Relaxed structures: YCu3Al2

In YCu3Al2, one Y atom in 6 was replaced by Zr, La or Lu. All runs used one cell of 36 atoms, in which the atoms and the lattice relaxed.

YCu3Al2 (Cmmm), relaxed in HSE06:
{"group": "Cmmm", "cell": {"a": 5.251, "b": 8.83, "c": 4.141}, "sites": [["Al", "4f", 0.25, 0.25, 0.5], ["Cu", "2c", 0, 0.5, 0.5], ["Cu", "4i", 0, 0.3353, 0], ["Y", "2a", 0, 0, 0]]}

Zr substituting for Y in YCu3Al2 (Cmmm), 1 in 6, relaxed in r2SCAN:
{"group": "Cmmm", "cell": {"a": 8.692, "b": 15.665, "c": 8.18}, "sites": [["Al", "8m", 0.25, 0.25, 0.2483], ["Al", "16r", 0.2454, 0.0825, 0.249], ["Cu", "4g", 0.1686, 0.5, 0], ["Cu", "4h", 0.1634, 0.5, 0.5], ["Cu", "4l", 0, 0.5, 0.2487], ["Cu", "8n", 0, 0.1672, 0.2503], ["Cu", "8p", 0.1596, 0.1638, 0], ["Cu", "8q", 0.1634, 0.1676, 0.5], ["Y", "2d", 0, 0, 0.5], ["Y", "4i", 0, 0.3341, 0], ["Y", "4j", 0, 0.3339, 0.5], ["Zr", "2a", 0, 0, 0]]}

Zr substituting for Y in YCu3Al2 (Cmmm), 1 in 6, relaxed in PBEsol:
{"group": "Cmmm", "cell": {"a": 8.619, "b": 15.616, "c": 8.154}, "sites": [["Al", "8m", 0.25, 0.25, 0.248], ["Al", "16r", 0.2457, 0.0825, 0.2493], ["Cu", "4g", 0.1679, 0.5, 0], ["Cu", "4h", 0.1625, 0.5, 0.5], ["Cu", "4l", 0, 0.5, 0.2486], ["Cu", "8n", 0, 0.1672, 0.2504], ["Cu", "8p", 0.1589, 0.1636, 0], ["Cu", "8q", 0.1628, 0.1676, 0.5], ["Y", "2d", 0, 0, 0.5], ["Y", "4i", 0, 0.334, 0], ["Y", "4j", 0, 0.3338, 0.5], ["Zr", "2a", 0, 0, 0]]}

Zr substituting for Y in YCu3Al2 (Cmmm), 1 in 6, relaxed in HSE06:
{"group": "Cmmm", "cell": {"a": 8.762, "b": 15.72, "c": 8.256}, "sites": [["Al", "8m", 0.25, 0.25, 0.2485], ["Al", "16r", 0.2444, 0.0823, 0.2487], ["Cu", "4g", 0.1698, 0.5, 0], ["Cu", "4h", 0.1651, 0.5, 0.5], ["Cu", "4l", 0, 0.5, 0.249], ["Cu", "8n", 0, 0.1674, 0.2503], ["Cu", "8p", 0.1608, 0.1641, 0], ["Cu", "8q", 0.1648, 0.1677, 0.5], ["Y", "2d", 0, 0, 0.5], ["Y", "4i", 0, 0.3344, 0], ["Y", "4j", 0, 0.3341, 0.5], ["Zr", "2a", 0, 0, 0]]}

La substituting for Y in YCu3Al2 (Cmmm), 1 in 6, relaxed in r2SCAN:
{"group": "Cmmm", "cell": {"a": 8.798, "b": 15.782, "c": 8.225}, "sites": [["Al", "8m", 0.25, 0.25, 0.252], ["Al", "16r", 0.2475, 0.4162, 0.2514], ["Cu", "4g", 0.157, 0.5, 0], ["Cu", "4h", 0.1618, 0.5, 0.5], ["Cu", "4l", 0, 0.5, 0.2511], ["Cu", "8n", 0, 0.1675, 0.2501], ["Cu", "8p", 0.1667, 0.1702, 0], ["Cu", "8q", 0.1627, 0.1663, 0.5], ["La", "2a", 0, 0, 0], ["Y", "2d", 0, 0, 0.5], ["Y", "4i", 0, 0.3331, 0], ["Y", "4j", 0, 0.3331, 0.5]]}

La substituting for Y in YCu3Al2 (Cmmm), 1 in 6, relaxed in PBEsol:
{"group": "Cmmm", "cell": {"a": 8.709, "b": 15.736, "c": 8.196}, "sites": [["Al", "8m", 0.25, 0.25, 0.2522], ["Al", "16r", 0.2478, 0.4162, 0.2512], ["Cu", "4g", 0.1567, 0.5, 0], ["Cu", "4h", 0.1612, 0.5, 0.5], ["Cu", "4l", 0, 0.5, 0.251], ["Cu", "8n", 0, 0.1673, 0.2498], ["Cu", "8p", 0.1655, 0.1702, 0], ["Cu", "8q", 0.1617, 0.1662, 0.5], ["La", "2a", 0, 0, 0], ["Y", "2d", 0, 0, 0.5], ["Y", "4i", 0, 0.3332, 0], ["Y", "4j", 0, 0.3331, 0.5]]}

La substituting for Y in YCu3Al2 (Cmmm), 1 in 6, relaxed in HSE06:
{"group": "Cmmm", "cell": {"a": 8.872, "b": 15.823, "c": 8.311}, "sites": [["Al", "8m", 0.25, 0.25, 0.2519], ["Al", "16r", 0.2476, 0.4163, 0.2513], ["Cu", "4g", 0.1585, 0.5, 0], ["Cu", "4h", 0.1638, 0.5, 0.5], ["Cu", "4l", 0, 0.5, 0.2513], ["Cu", "8n", 0, 0.1673, 0.25], ["Cu", "8p", 0.1684, 0.1701, 0], ["Cu", "8q", 0.1645, 0.1664, 0.5], ["La", "2a", 0, 0, 0], ["Y", "2d", 0, 0, 0.5], ["Y", "4i", 0, 0.3332, 0], ["Y", "4j", 0, 0.3332, 0.5]]}

Lu substituting for Y in YCu3Al2 (Cmmm), 1 in 6, relaxed in r2SCAN:
{"group": "Cmmm", "cell": {"a": 8.734, "b": 15.681, "c": 8.194}, "sites": [["Al", "8m", 0.25, 0.25, 0.2485], ["Al", "16r", 0.2495, 0.0832, 0.2499], ["Cu", "4g", 0.1675, 0.5, 0], ["Cu", "4h", 0.1631, 0.5, 0.5], ["Cu", "4l", 0, 0.5, 0.2487], ["Cu", "8n", 0, 0.1664, 0.2503], ["Cu", "8p", 0.161, 0.1644, 0], ["Cu", "8q", 0.1634, 0.1668, 0.5], ["Lu", "2a", 0, 0, 0], ["Y", "2d", 0, 0, 0.5], ["Y", "4i", 0, 0.3335, 0], ["Y", "4j", 0, 0.3332, 0.5]]}

Lu substituting for Y in YCu3Al2 (Cmmm), 1 in 6, relaxed in PBEsol:
{"group": "Cmmm", "cell": {"a": 8.658, "b": 15.637, "c": 8.166}, "sites": [["Al", "8m", 0.25, 0.25, 0.2484], ["Al", "16r", 0.2496, 0.0833, 0.25], ["Cu", "4g", 0.1666, 0.5, 0], ["Cu", "4h", 0.1622, 0.5, 0.5], ["Cu", "4l", 0, 0.5, 0.2487], ["Cu", "8n", 0, 0.1665, 0.2504], ["Cu", "8p", 0.1604, 0.1643, 0], ["Cu", "8q", 0.1628, 0.1669, 0.5], ["Lu", "2a", 0, 0, 0], ["Y", "2d", 0, 0, 0.5], ["Y", "4i", 0, 0.3334, 0], ["Y", "4j", 0, 0.3332, 0.5]]}

Lu substituting for Y in YCu3Al2 (Cmmm), 1 in 6, relaxed in HSE06:
{"group": "Cmmm", "cell": {"a": 8.814, "b": 15.736, "c": 8.277}, "sites": [["Al", "8m", 0.25, 0.25, 0.2488], ["Al", "16r", 0.2498, 0.0833, 0.25], ["Cu", "4g", 0.1683, 0.5, 0], ["Cu", "4h", 0.1647, 0.5, 0.5], ["Cu", "4l", 0, 0.5, 0.2489], ["Cu", "8n", 0, 0.1666, 0.2503], ["Cu", "8p", 0.163, 0.1649, 0], ["Cu", "8q", 0.1649, 0.1667, 0.5], ["Lu", "2a", 0, 0, 0], ["Y", "2d", 0, 0, 0.5], ["Y", "4i", 0, 0.3334, 0], ["Y", "4j", 0, 0.3331, 0.5]]}
